Relaxed point defects in SbTe3O13H3 (R3m)

Each is one defect in a periodic cell, named by the atoms that it adds and removes. Nearby atoms may have rearranged, and its site needn't be the most stable one. Unless it was free, the lattice is the bulk crystal's, which may come from another functional.

H in place of one Sb atom (H13O52Sb3Te12, charge -3, atomic moments summing to 0.9 μB), loosely relaxed in r2SCAN:
80
Lattice="-7.1226 -4.1122 5.8581 0 8.2245 5.8581 -7.1226 4.1122 -5.8581" pbc="T T T"
Te -7.173 2.083 -2.939
Te -8.886 5.077 -2.925
O -5.728 3.306 -2.517
O -7.108 5.716 -2.463
O -8.512 3.298 -2.267
O -7.041 1.674 -1.05
O -5.01 5.289 -1.082
O -9.199 5.371 -1.038
H -7.068 3.154 -0.286
H -7.887 4.58 -0.265
H -6.237 4.586 -0.319
Sb -7.103 -0.006 0.013
Sb -3.578 6.143 -0.004
Sb -10.675 6.169 0.02
O -7.057 4.108 0.062
H -13.727 0.645 0.841
O -12.782 0.866 1.036
O -3.606 4.479 1.045
O -5.048 6.936 1.034
O -5.681 0.824 1.085
O -8.521 0.876 1.055
O -10.637 4.507 1.074
O -9.251 6.989 1.098
O -1.242 0.542 1.205
O -7.33 10.889 1.16
O -10.686 0.474 2.509
O -2.197 2.787 2.482
O -5.821 9.018 2.454
O -3.566 0.41 2.595
O -12.061 2.855 2.565
O -9.262 2.874 2.555
O -4.986 2.852 2.557
O -7.145 6.574 2.559
O -8.562 9.022 2.628
Te -12.476 1.018 2.874
Te -8.904 1.026 2.901
Te -5.338 1.005 2.938
Te -10.683 4.108 2.922
Te -3.558 4.078 2.897
Te -5.369 7.198 2.882
Te -8.92 7.189 2.952
O -8.558 -0.804 3.237
O -3.603 7.799 3.216
O -5.741 -0.805 3.328
O -12.088 5.325 3.28
O -2.169 5.318 3.25
O -4.935 5.366 3.319
O -10.688 7.747 3.343
O -7.124 1.586 3.356
O -9.297 5.355 3.371
O -7.204 -2.469 4.736
O -12.896 7.365 4.734
O -5.686 7.43 4.749
O -1.44 7.421 4.694
O -9.286 1.2 4.762
O -4.976 1.22 4.801
O -10.703 3.682 4.782
O -3.533 3.687 4.765
O -8.544 7.396 4.812
H -7.18 -1.607 5.257
H -12.158 6.979 5.292
H -2.158 6.994 5.259
H -7.916 0.308 5.791
H -6.368 0.272 5.823
H -10.845 5.355 5.839
H -3.42 5.356 5.773
H -4.206 6.688 5.76
H -10.093 6.705 5.858
O -3.366 6.288 6.046
O -7.16 -0.235 6.076
O -10.931 6.284 6.116
O -9.271 2.851 6.905
O -4.973 2.887 6.939
O -7.085 6.572 6.928
O -7.134 2.503 8.338
O -8.51 4.899 8.324
O -5.736 4.905 8.405
Te -8.912 3.075 8.749
Te -5.365 3.068 8.786
Te -7.137 6.147 8.774

Te in place of one O atom (H12O51Sb4Te13, charge +2, atomic moments summing to 1.6 μB), loosely relaxed in r2SCAN:
80
Lattice="-7.1226 -4.1122 5.8581 0 8.2245 5.8581 -7.1226 4.1122 -5.8581" pbc="T T T"
Te -8.892 5.05 -2.929
O -8.637 3.168 -2.556
O -5.773 3.299 -2.566
O -7.141 5.642 -2.498
O -9.251 5.248 -1.062
O -4.989 5.301 -1.09
O -7.021 1.654 -0.991
H -7.04 3.108 -0.252
H -6.235 4.552 -0.267
H -7.872 4.534 -0.211
Sb -7.083 -0.023 0.032
Sb -10.63 6.193 0.005
Sb -7.146 12.285 0.02
O -7.043 4.063 0.093
O -3.482 4.497 1.021
O -9.163 6.991 0.987
O -7.068 10.607 1.009
O -5.644 0.736 1.137
O -1.51 0.661 1.086
O -8.511 0.845 1.086
O -12.877 0.88 1.052
O -10.768 4.551 1.072
O -4.967 6.953 1.072
O -10.699 0.485 2.479
O -2.203 2.726 2.474
O -9.256 2.946 2.513
O -4.925 2.893 2.484
O -12.086 2.88 2.587
O -7 6.423 2.591
O -5.566 8.965 2.572
O -3.637 0.29 2.73
Te -8.707 7.259 2.842
Te -12.478 1.032 2.889
Te -8.944 1.104 2.87
Te -5.378 1.146 2.934
Te -10.684 4.147 2.905
Te -3.469 4.092 2.852
Te -5.272 7.125 2.923
Te -12.431 7.168 2.929
Te -7.047 10.171 2.885
Te -7.347 -2.029 2.963
Te -4.008 -2.077 3.282
O -2.015 5.275 3.25
O -9.413 5.543 3.326
O -10.72 8.079 3.282
O -5.742 -0.829 3.396
O -8.591 -0.727 3.415
O -7.145 1.594 3.38
O -4.825 5.325 3.356
O -12.085 5.383 3.378
O -3.505 7.669 3.393
O -9.247 1.287 4.75
O -3.48 3.706 4.733
O -1.39 7.307 4.74
O -7.218 -2.445 4.817
O -5.038 1.296 4.816
O -10.646 3.756 4.781
O -5.628 7.318 4.827
O -12.768 7.46 4.78
O -8.521 7.367 4.868
H -3.529 5.159 5.488
H -4.369 6.601 5.522
H -2.708 6.591 5.524
H -8.031 0.572 5.571
H -10.573 5.216 5.608
H -9.72 6.644 5.583
H -7.219 -0.853 5.705
H -6.384 0.563 5.663
H -11.376 6.632 5.694
Sb -10.691 2.065 5.851
O -3.532 6.108 5.861
O -7.222 0.107 5.977
O -10.544 6.161 5.963
O -9.24 2.88 6.901
O -4.874 3.017 6.965
O -7.125 6.573 7.016
O -7.067 2.651 8.282
O -8.594 4.894 8.396
O -5.686 5.071 8.568
Te -8.886 3.02 8.732

Te in place of one O atom (H12O51Sb4Te13, charge +4), loosely relaxed in r2SCAN:
80
Lattice="-7.1226 -4.1122 5.8581 0 8.2245 5.8581 -7.1226 4.1122 -5.8581" pbc="T T T"
O -8.828 3.268 -2.883
Te -5.416 5.191 -2.9
O -7.196 5.867 -2.553
O -6.121 3.459 -2.472
O -9.304 5.253 -1.169
O -7.255 1.686 -1.048
O -5.128 5.382 -1.021
H -7.17 3.017 -0.291
H -7.953 4.466 -0.211
H -6.345 4.45 -0.169
Sb -14.025 0.071 0.009
Sb -7.143 0.073 0.001
Sb -10.651 6.018 0.028
Sb -3.61 6.147 -0.003
O -7.167 3.966 0.129
O -6.769 10.731 0.924
O -1.371 0.841 0.972
O -3.779 4.503 1.048
O -9.125 6.816 1.041
O -8.678 0.636 1.087
O -5.826 1.035 1.131
O -12.78 1.066 1.086
O -10.679 4.402 1.082
O -4.785 7.146 1.196
O -2.421 2.801 2.428
O -6.998 7.047 2.437
O -3.698 0.457 2.537
O -9.357 2.692 2.506
O -10.836 0.293 2.611
Te -3.712 -1.566 2.733
O -12.142 2.933 2.7
Te -1.751 1.097 2.805
O -5.141 3.034 2.763
O -5.299 9.211 2.758
Te -7.011 10.116 2.751
Te -9.053 0.862 2.902
Te -10.628 4.015 2.931
Te -3.629 4.196 2.862
Te -8.806 6.92 2.902
Te -12.318 7.227 2.877
Te -5.533 1.218 2.955
Te -5.132 7.35 3.035
O -5.666 -0.815 3.15
O -10.45 7.93 3.092
O -8.566 -0.948 3.339
O -9.05 5.123 3.282
O -2.085 5.246 3.306
O -11.726 5.509 3.424
O -7.29 1.452 3.501
O -4.904 5.472 3.474
O -3.313 7.69 3.487
O -7.06 -2.464 4.685
O -8.516 7.339 4.723
O -1.239 7.352 4.745
O -12.549 7.568 4.727
O -9.393 1.043 4.778
O -5.029 1.168 4.794
O -10.578 3.706 4.819
O -3.494 3.686 4.819
O -5.591 7.495 4.887
H -2.091 7.446 5.221
H -3.802 4.424 5.384
H -7.303 -0.993 5.614
H -8.182 0.4 5.594
H -10.636 5.15 5.671
H -11.426 6.586 5.68
H -9.807 6.561 5.721
H -6.552 0.431 5.777
O -7.371 -0.074 6.002
O -10.629 6.093 6.032
H -4.432 6.87 6.181
O -3.67 6.481 6.708
O -9.123 2.623 6.854
O -4.914 2.871 6.889
O -7.06 6.589 6.869
O -8.396 4.745 8.21
O -5.598 4.986 8.349
O -6.961 2.415 8.506
Te -8.778 2.929 8.647
Te -7.19 6.097 8.664

Te in place of one O atom (H12O51Sb4Te13, charge +6), loosely relaxed in r2SCAN:
80
Lattice="-7.1226 -4.1122 5.8581 0 8.2245 5.8581 -7.1226 4.1122 -5.8581" pbc="T T T"
Te -5.459 5.152 -3.065
O -5.693 3.318 -2.533
O -7.185 5.739 -2.507
O -8.436 3.319 -2.447
O -4.964 5.271 -1.103
O -6.978 1.643 -1.035
O -9.224 5.43 -1.031
H -4.977 4.35 -0.75
H -6.151 2.069 -0.71
H -8.402 5.873 -0.707
O -1.555 0.688 1.021
O -12.964 0.918 1.004
O -3.629 4.505 1.016
O -5.003 7.017 1.043
O -7.086 10.684 1.011
O -8.484 0.828 1.096
O -5.681 0.828 1.109
O -10.773 4.57 1.111
O -9.237 6.943 1.104
O -10.782 0.594 2.344
O -2.298 2.749 2.437
O -9.251 2.922 2.508
O -5.742 9.025 2.536
O -12.214 2.884 2.607
O -5.064 2.901 2.578
O -7.122 6.53 2.59
O -8.532 9.101 2.619
O -3.567 0.292 2.762
Te -1.793 0.966 2.833
Te -7.096 10.314 2.818
Te -9.027 0.853 2.883
Te -5.288 1.008 2.944
Te -7.57 3.867 2.882
Te -3.538 4.111 2.879
Te -10.906 4.159 2.931
Te -5.302 7.214 2.902
Te -8.875 7.29 2.919
O -2.133 5.316 3.23
O -8.682 -0.917 3.295
O -7.217 1.877 3.25
O -9.126 5.205 3.256
O -5.018 5.318 3.275
O -3.534 7.715 3.303
O -12.112 5.451 3.436
O -10.641 7.646 3.43
O -6.053 -0.612 3.476
O -9.292 1.23 4.712
O -10.659 3.708 4.745
O -1.454 7.309 4.747
O -7.253 -2.427 4.801
O -5.073 1.306 4.821
O -3.534 3.739 4.763
O -8.532 7.37 4.799
O -5.643 7.373 4.789
O -12.796 7.46 4.807
H -3.516 5.231 5.643
H -2.688 6.636 5.601
H -11.621 6.804 5.65
H -7.16 -1.064 5.667
H -4.318 6.643 5.664
H -9.981 6.779 5.718
H -6.334 0.345 5.75
H -7.947 0.353 5.832
Sb -0.077 8.21 5.795
Sb -10.644 2.109 5.911
Sb -3.658 2.149 5.913
H -10.814 5.4 5.875
Sb -7.079 8.106 5.911
O -3.499 6.171 5.983
O -7.132 -0.14 6.092
O -10.808 6.363 6.084
O -9.164 2.872 6.865
O -4.993 3.048 6.962
O -7.086 6.498 6.954
O -7.081 2.531 8.383
O -8.514 4.879 8.367
O -5.629 5.046 8.539
Te -8.867 3.054 8.731
Te -5.357 3.186 8.803
Te -7.172 6.125 8.794

Te in place of one O atom (H12O51Sb4Te13, charge +3, atomic moments summing to 0.7 μB), loosely relaxed in r2SCAN:
80
Lattice="-7.1226 -4.1122 5.8581 0 8.2245 5.8581 -7.1226 4.1122 -5.8581" pbc="T T T"
Te -8.879 5.062 -2.928
O -5.717 3.301 -2.554
O -8.586 3.139 -2.543
O -7.123 5.628 -2.5
O -7.068 1.621 -1.052
O -9.227 5.25 -1.058
O -4.98 5.315 -1.099
H -6.216 4.574 -0.263
H -7.039 3.148 -0.224
H -7.857 4.565 -0.195
Sb -10.628 6.201 0.006
Sb -7.156 12.274 0.019
O -7.027 4.095 0.108
O -3.483 4.504 1.018
O -9.177 7.054 1.003
O -1.511 0.648 1.093
O -5.634 0.74 1.117
O -12.873 0.834 1.054
O -8.487 0.853 1.076
O -10.738 4.557 1.063
O -4.975 6.958 1.068
O -7.134 10.568 1.051
O -10.679 0.494 2.459
O -2.191 2.733 2.473
O -4.912 2.885 2.463
O -9.234 2.957 2.503
O -5.675 8.947 2.542
O -12.071 2.884 2.551
O -7.036 6.454 2.584
O -3.609 0.271 2.731
Te -3.47 4.095 2.845
Te -12.45 1.049 2.881
Te -8.926 1.114 2.868
Te -5.361 1.142 2.925
Te -10.669 4.15 2.896
Te -12.439 7.142 2.932
Te -5.291 7.104 2.917
Te -8.735 7.291 2.854
Te -7.018 10.232 2.913
Te -7.352 -2.036 2.966
Te -4.024 -2.09 3.297
O -2.035 5.289 3.267
O -9.42 5.567 3.323
O -10.705 8.043 3.295
O -5.729 -0.839 3.373
O -8.581 -0.722 3.408
O -7.126 1.587 3.377
O -4.846 5.312 3.354
O -12.095 5.358 3.371
O -3.535 7.697 3.378
O -9.24 1.294 4.743
O -3.481 3.702 4.728
O -7.209 -2.453 4.818
O -5.014 1.284 4.803
O -10.641 3.759 4.77
O -5.638 7.318 4.817
O -1.41 7.31 4.752
O -12.777 7.426 4.794
O -8.536 7.397 4.843
H -3.533 5.153 5.496
H -4.372 6.591 5.529
H -2.717 6.586 5.539
H -8.026 0.579 5.575
H -10.581 5.202 5.608
H -9.748 6.63 5.589
H -7.219 -0.845 5.718
H -6.381 0.565 5.67
H -11.391 6.614 5.703
Sb -10.683 2.073 5.848
O -3.54 6.101 5.872
Sb -7.078 8.175 5.895
O -7.219 0.115 5.983
O -10.558 6.144 5.971
O -9.241 2.89 6.902
O -4.881 3.008 6.969
O -7.116 6.548 7.013
O -7.081 2.657 8.295
O -8.609 4.899 8.402
O -5.677 5.051 8.586
Te -8.905 3.028 8.735

Te in place of one O atom (H12O51Sb4Te13, charge +1, atomic moments summing to 0.7 μB), loosely relaxed in r2SCAN:
80
Lattice="-7.1226 -4.1122 5.8581 0 8.2245 5.8581 -7.1226 4.1122 -5.8581" pbc="T T T"
Te -5.379 5.132 -2.952
Te -8.908 5.046 -2.937
O -8.689 3.172 -2.606
O -5.817 3.297 -2.558
O -7.162 5.642 -2.487
O -9.283 5.227 -1.073
O -5.003 5.298 -1.075
O -7.012 1.669 -0.956
H -7.046 3.03 -0.279
H -6.264 4.506 -0.253
H -7.894 4.473 -0.218
Sb -7.091 -0.008 0.03
Sb -10.637 6.18 0.001
Sb -3.575 6.18 -0.006
Sb -7.137 12.3 0.024
O -7.067 4.003 0.086
O -3.487 4.498 1.02
O -9.145 6.926 0.961
O -7.034 10.638 0.993
O -5.659 0.741 1.147
O -1.512 0.684 1.072
O -8.536 0.832 1.095
O -12.881 0.906 1.064
O -10.808 4.544 1.076
O -4.953 6.965 1.082
O -10.717 0.474 2.505
O -2.204 2.732 2.47
O -9.287 2.932 2.51
O -4.93 2.895 2.496
O -12.11 2.879 2.621
O -6.971 6.415 2.595
O -5.499 8.983 2.605
O -3.661 0.315 2.718
Te -8.693 7.227 2.819
Te -8.96 1.095 2.875
Te -5.399 1.146 2.941
Te -10.705 4.144 2.909
Te -3.47 4.094 2.851
Te -5.256 7.145 2.935
Te -12.423 7.204 2.932
Te -7.067 10.126 2.863
Te -7.329 -2.018 2.964
O -1.999 5.268 3.229
Te -3.955 -2.073 3.281
O -9.403 5.512 3.316
O -10.722 8.107 3.327
O -5.761 -0.807 3.398
O -8.589 -0.728 3.424
O -7.164 1.62 3.373
O -4.814 5.332 3.355
O -12.074 5.414 3.381
O -3.48 7.644 3.416
O -3.474 3.702 4.73
O -1.365 7.296 4.733
O -7.218 -2.432 4.822
O -9.251 1.286 4.757
O -5.065 1.311 4.825
O -10.653 3.759 4.789
O -5.62 7.318 4.84
O -12.768 7.478 4.776
O -8.506 7.349 4.879
H -3.521 5.154 5.473
H -4.359 6.601 5.519
H -2.696 6.585 5.505
H -8.036 0.566 5.567
H -10.548 5.252 5.611
H -9.669 6.68 5.561
H -7.218 -0.859 5.69
H -6.387 0.562 5.654
H -11.342 6.668 5.682
O -3.518 6.104 5.844
O -7.224 0.102 5.968
O -10.51 6.198 5.951
O -9.239 2.886 6.9
O -4.843 3.047 6.972
O -7.141 6.583 7.016
O -7.051 2.652 8.266
O -8.581 4.897 8.413
O -5.694 5.078 8.56
Te -8.867 3.019 8.73

Te in place of one O atom (H12O51Sb4Te13, charge +5, atomic moments summing to 0.6 μB), loosely relaxed in r2SCAN:
80
Lattice="-7.1226 -4.1122 5.8581 0 8.2245 5.8581 -7.1226 4.1122 -5.8581" pbc="T T T"
O -8.454 3.313 -2.46
O -5.701 3.333 -2.512
O -7.175 5.739 -2.505
O -4.968 5.295 -1.082
O -6.987 1.647 -1.035
O -9.227 5.426 -1.039
H -6.17 2.066 -0.699
H -5.003 4.391 -0.712
H -8.411 5.845 -0.692
O -1.534 0.704 1.022
O -12.939 0.929 1.013
O -3.634 4.516 1.026
O -7.056 10.692 1.019
O -8.525 0.828 1.071
O -5.676 0.784 1.086
O -10.767 4.542 1.097
O -9.266 6.988 1.068
O -4.986 7.029 1.056
O -10.761 0.576 2.398
O -2.279 2.767 2.45
O -12.17 2.893 2.648
O -9.218 2.932 2.605
O -5.071 2.885 2.578
O -7.133 6.543 2.578
O -5.722 9.039 2.561
O -8.503 9.087 2.597
O -3.564 0.328 2.733
Te -1.788 0.973 2.832
Te -12.556 1.052 2.806
Te -7.093 10.319 2.824
Te -8.991 0.92 2.885
Te -5.315 0.985 2.928
Te -3.553 4.102 2.88
Te -10.82 4.158 2.933
Te -5.318 7.214 2.906
Te -8.902 7.277 2.897
Te -7.421 3.933 3.008
O -7.18 1.769 3.237
O -9.176 5.284 3.236
O -8.621 -0.855 3.316
O -5.052 5.302 3.262
O -2.169 5.317 3.28
O -5.943 -0.705 3.439
O -12.051 5.454 3.43
O -10.661 7.733 3.373
O -3.551 7.688 3.351
O -9.284 1.222 4.74
O -7.241 -2.429 4.802
O -5.07 1.271 4.808
O -10.653 3.741 4.781
O -3.581 3.718 4.761
O -1.457 7.309 4.782
O -8.559 7.391 4.779
O -5.682 7.351 4.789
O -12.782 7.462 4.807
H -7.183 -1.028 5.64
H -3.539 5.215 5.636
H -2.712 6.626 5.619
H -11.594 6.776 5.636
H -7.983 0.396 5.706
H -6.357 0.385 5.708
H -4.347 6.63 5.657
H -9.952 6.76 5.677
H -10.778 5.365 5.774
Sb -0.056 8.217 5.805
Sb -10.624 2.123 5.917
Sb -3.674 2.12 5.916
Sb -7.115 8.105 5.912
O -7.174 -0.09 6.025
O -3.528 6.155 5.98
O -10.774 6.32 6.034
O -9.157 2.867 6.905
O -7.145 6.486 6.944
O -5.041 2.99 6.951
O -7.097 2.494 8.439
O -8.552 4.884 8.414
O -5.684 5.004 8.491
Te -8.878 3.048 8.767
Te -5.363 3.163 8.796
Te -7.183 6.125 8.79

Te in place of one Sb atom (H12O52Sb3Te13, charge +1), loosely relaxed in r2SCAN:
80
Lattice="-7.1226 -4.1122 5.8581 0 8.2245 5.8581 -7.1226 4.1122 -5.8581" pbc="T T T"
Te -7.123 4.114 -5.839
Te -5.344 5.14 -2.931
O -8.508 3.311 -2.527
O -5.738 3.31 -2.53
O -7.124 5.711 -2.528
O -5.013 5.329 -1.051
O -7.122 1.676 -1.047
O -9.235 5.331 -1.049
H -7.123 3.163 -0.235
H -7.946 4.587 -0.234
H -6.301 4.587 -0.235
Sb -7.121 -0.003 0.022
Sb -10.688 6.17 0.024
Sb -3.56 6.168 0.022
O -7.123 4.112 0.102
O -12.845 0.81 1.044
O -1.403 0.806 1.046
O -7.126 10.719 1.047
O -8.559 0.807 1.079
O -5.684 0.807 1.079
O -10.705 4.517 1.079
O -3.545 4.516 1.079
O -9.266 7.01 1.079
O -4.981 7.006 1.08
O -10.696 0.438 2.544
O -3.551 0.437 2.549
O -12.094 2.856 2.547
O -2.154 2.856 2.545
O -8.523 9.044 2.548
O -5.725 9.043 2.542
O -9.296 2.857 2.56
O -4.952 2.857 2.563
O -7.124 6.623 2.562
Te -8.901 1.023 2.914
Te -5.346 1.022 2.915
Te -1.781 1.028 2.929
Te -10.687 4.116 2.915
Te -3.561 4.115 2.916
Te -8.91 7.196 2.915
Te -5.338 7.196 2.915
Te -7.123 10.276 2.931
O -8.509 -0.814 3.375
O -5.742 -0.813 3.377
O -7.124 1.595 3.351
O -12.08 5.375 3.38
O -9.301 5.369 3.351
O -4.946 5.369 3.352
O -2.168 5.376 3.375
O -10.697 7.77 3.38
O -3.55 7.772 3.375
O -7.127 -2.476 4.844
O -9.247 1.212 4.797
O -5.002 1.214 4.799
O -10.693 3.723 4.799
O -3.552 3.724 4.8
O -12.833 7.407 4.843
O -8.57 7.396 4.799
O -5.673 7.4 4.798
O -1.418 7.407 4.843
H -7.95 0.508 5.601
H -6.298 0.507 5.603
H -10.643 5.189 5.601
H -3.577 5.208 5.605
H -9.815 6.621 5.602
H -4.401 6.637 5.604
H -2.763 6.629 5.642
H -7.125 -0.904 5.653
H -11.449 6.61 5.664
O -7.124 0.046 5.958
O -10.626 6.135 5.962
O -3.586 6.155 5.956
O -9.244 2.886 6.927
O -5.003 2.886 6.932
O -7.123 6.559 6.929
O -8.524 4.919 8.449
O -7.124 2.497 8.452
O -5.724 4.919 8.451
Te -8.909 3.081 8.764
Te -5.339 3.081 8.769
Te -7.124 6.171 8.767

Sb in place of one O atom (H12O51Sb5Te12, charge +1), loosely relaxed in r2SCAN:
80
Lattice="-7.1226 -4.1122 5.8581 0 8.2245 5.8581 -7.1226 4.1122 -5.8581" pbc="T T T"
Te -7.129 2.075 -2.861
O -7.165 5.737 -2.58
O -8.508 3.335 -2.485
O -5.758 3.359 -2.539
O -5.109 5.431 -1.108
O -7.114 1.685 -1.002
O -9.259 5.365 -1.004
Sb -7 9.671 -0.946
H -7.138 3.182 -0.192
H -7.981 4.6 -0.215
H -6.333 4.613 -0.245
Sb -0.096 0.159 0.11
O -7.145 4.14 0.116
O -3.677 4.469 0.854
O -8.614 0.739 0.992
O -12.845 0.934 1.035
O -10.818 4.586 1.049
O -4.939 7.142 0.996
O -5.656 0.752 1.062
O -1.597 0.768 1.101
O -9.423 7.16 1.077
O -7.039 10.717 1.111
O -7.193 6.763 2.305
O -9.32 2.849 2.375
O -10.751 0.483 2.498
O -4.94 2.863 2.498
O -2.181 2.845 2.604
O -12.133 2.934 2.569
O -8.566 9.104 2.602
O -5.763 9.065 2.563
O -3.612 0.381 2.683
Te -8.947 1.02 2.817
Te -10.651 4.108 2.848
Te -3.604 4.208 2.793
Te -1.957 7.12 2.753
Te -5.415 7.197 2.833
Te -5.376 1.049 2.898
Te -12.511 1.088 2.891
Te -12.388 7.229 2.896
Te -8.923 7.241 2.869
Te -1.845 1.044 2.96
O -7.175 1.624 3.216
O -9.259 5.379 3.209
O -5.219 5.365 3.16
O -8.62 -0.831 3.254
O -3.675 7.798 3.326
O -5.853 -0.767 3.384
O -11.951 5.413 3.468
O -10.681 7.808 3.462
O -9.272 1.238 4.677
O -10.599 3.712 4.713
O -8.506 7.327 4.742
O -5.762 7.355 4.733
O -7.272 -2.398 4.805
O -5.115 1.291 4.786
O -3.656 3.767 4.819
O -12.89 7.23 4.92
O -1.263 7.086 4.989
H -8.05 0.595 5.475
H -3.809 4.993 5.512
H -9.478 6.504 5.521
H -4.649 6.503 5.516
H -7.223 -0.816 5.596
H -6.39 0.594 5.554
H -10.357 5.065 5.55
Sb -10.723 2.039 5.786
Sb -3.641 2.115 5.838
H -3.055 6.489 5.841
O -7.233 0.14 5.888
O -3.888 5.978 5.938
H -11.064 6.505 5.889
Sb -7.103 8.196 5.876
O -10.244 5.979 5.993
O -9.244 2.917 6.731
O -5.085 2.921 6.932
O -7.128 6.509 6.911
O -8.481 4.802 8.458
O -5.745 4.927 8.599
O -6.996 2.289 8.741
Te -7.19 6.182 8.761

Sb in place of one O atom (H12O51Sb5Te12, charge +3), loosely relaxed in r2SCAN:
80
Lattice="-7.1226 -4.1122 5.8581 0 8.2245 5.8581 -7.1226 4.1122 -5.8581" pbc="T T T"
Te -8.83 5.156 -2.998
Te -5.33 5.092 -2.914
O -8.63 3.25 -2.715
O -5.897 3.301 -2.494
O -7.099 5.742 -2.55
O -9.22 5.259 -1.117
O -7.191 1.65 -1.018
O -5.038 5.295 -1.036
H -7.12 3.076 -0.258
H -7.93 4.507 -0.24
H -6.299 4.501 -0.204
Sb -14.081 -0.017 0.039
Sb -10.607 6.14 -0.006
Sb -3.559 6.114 -0.011
Sb -7.16 0.038 0.065
O -7.126 4.025 0.11
O -1.363 0.763 1.019
O -9.114 6.984 1.039
O -6.987 10.614 0.984
O -8.633 0.719 1.122
O -12.707 0.834 1.081
O -5.739 0.898 1.112
O -10.606 4.497 1.069
O -3.618 4.52 1.12
O -4.879 7.043 1.082
O -2.242 2.785 2.424
O -3.593 0.379 2.534
O -10.705 0.296 2.646
O -12.033 2.81 2.57
O -9.256 2.783 2.55
O -5.003 2.93 2.615
O -6.976 6.617 2.586
Sb -3.756 -1.768 2.666
O -5.508 9.024 2.695
Te -5.396 1.14 2.94
Te -10.634 4.038 2.897
Te -3.522 4.11 2.944
Te -12.377 7.135 2.889
Te -8.794 7.064 2.901
Te -5.186 7.189 2.913
Te -7.1 10.137 2.852
Te -8.954 0.951 2.953
O -5.639 -0.859 3.186
O -10.573 7.821 3.236
O -9.213 5.296 3.338
O -2.043 5.285 3.304
O -8.466 -0.864 3.405
O -7.163 1.502 3.438
O -11.958 5.351 3.363
O -3.415 7.686 3.421
O -4.851 5.399 3.461
O -7.03 -2.5 4.758
O -9.254 1.114 4.823
O -4.96 1.152 4.792
O -10.623 3.676 4.781
O -3.466 3.675 4.786
O -1.324 7.35 4.764
O -12.678 7.402 4.754
O -8.514 7.38 4.776
O -5.606 7.432 4.875
H -2.161 7.274 5.29
H -4.88 7.062 5.527
H -7.125 -0.997 5.638
H -7.959 0.414 5.64
H -10.636 5.078 5.583
H -11.451 6.51 5.638
H -6.317 0.427 5.672
H -9.827 6.511 5.662
O -7.135 -0.056 5.985
O -10.641 6.024 5.966
H -3.822 5.543 6.153
O -3.831 6.462 6.498
O -9.18 2.797 6.852
O -4.91 2.875 6.911
O -7.111 6.559 6.922
O -7.036 2.473 8.422
O -8.477 4.82 8.36
O -5.631 4.932 8.4
Te -8.832 2.973 8.659
Te -7.171 6.1 8.746

Sb in place of one O atom (H12O51Sb5Te12, charge +5), loosely relaxed in r2SCAN:
80
Lattice="-7.1226 -4.1122 5.8581 0 8.2245 5.8581 -7.1226 4.1122 -5.8581" pbc="T T T"
O -5.622 3.226 -2.667
O -8.444 3.308 -2.493
O -7.067 5.629 -2.472
O -7.102 1.66 -1.105
O -4.972 5.293 -1.097
O -9.262 5.227 -1.015
H -7.829 2.202 -0.722
H -9.346 4.298 -0.702
H -5.835 5.541 -0.684
O -12.807 0.826 0.969
O -8.46 0.93 1.041
O -1.39 0.888 1.026
O -5.035 6.831 1.046
O -7.201 10.699 0.963
O -5.635 0.828 1.072
O -10.622 4.535 1.108
O -3.459 4.472 1.09
O -9.23 6.951 1.125
O -5.859 8.916 2.414
O -10.638 0.562 2.474
O -12.1 2.826 2.506
O -8.545 9.08 2.545
O -3.496 0.433 2.556
O -4.961 2.895 2.613
O -2.063 2.858 2.719
O -9.091 3.012 2.675
O -7.15 6.362 2.693
Te -12.455 0.967 2.773
Te -1.717 1.013 2.836
Te -7.092 10.3 2.757
Te -8.847 0.998 2.893
Te -5.269 1.007 2.912
Te -10.796 4.096 2.928
Te -3.483 4.103 2.94
Te -5.289 7.177 2.889
Te -8.944 7.295 2.944
O -8.49 -0.803 3.244
O -3.559 7.82 3.211
O -7.079 1.708 3.322
O -4.995 5.307 3.349
O -5.752 -0.764 3.356
O -9.252 5.335 3.415
O -12.068 5.38 3.374
O -2.22 5.43 3.385
O -10.698 7.713 3.411
Sb -7.454 4.296 3.515
O -5.639 7.432 4.746
O -7.131 -2.408 4.758
O -9.22 1.209 4.753
O -4.967 1.221 4.803
O -10.695 3.672 4.787
O -3.518 3.739 4.831
O -12.816 7.376 4.787
O -8.519 7.405 4.8
O -1.495 7.466 4.753
H -7.087 -1.018 5.597
H -11.642 6.68 5.612
H -2.642 6.711 5.594
H -7.901 0.394 5.685
H -6.271 0.403 5.656
H -10.82 5.262 5.718
H -3.449 5.287 5.68
H -4.269 6.693 5.7
H -10.011 6.671 5.765
Sb -10.591 2.022 5.909
Sb -3.608 2.118 5.922
Sb -7.045 8.168 5.906
O -7.081 -0.082 5.987
O -10.843 6.205 6.033
O -3.441 6.233 6
O -9.177 2.903 6.88
O -5.034 2.906 6.945
O -7.049 6.509 6.885
O -8.474 4.925 8.344
O -7.123 2.471 8.427
O -5.66 4.942 8.44
Te -8.881 3.114 8.739
Te -7.084 6.156 8.745
Te -5.377 3.101 8.783
Sb -7.144 4.142 11.636
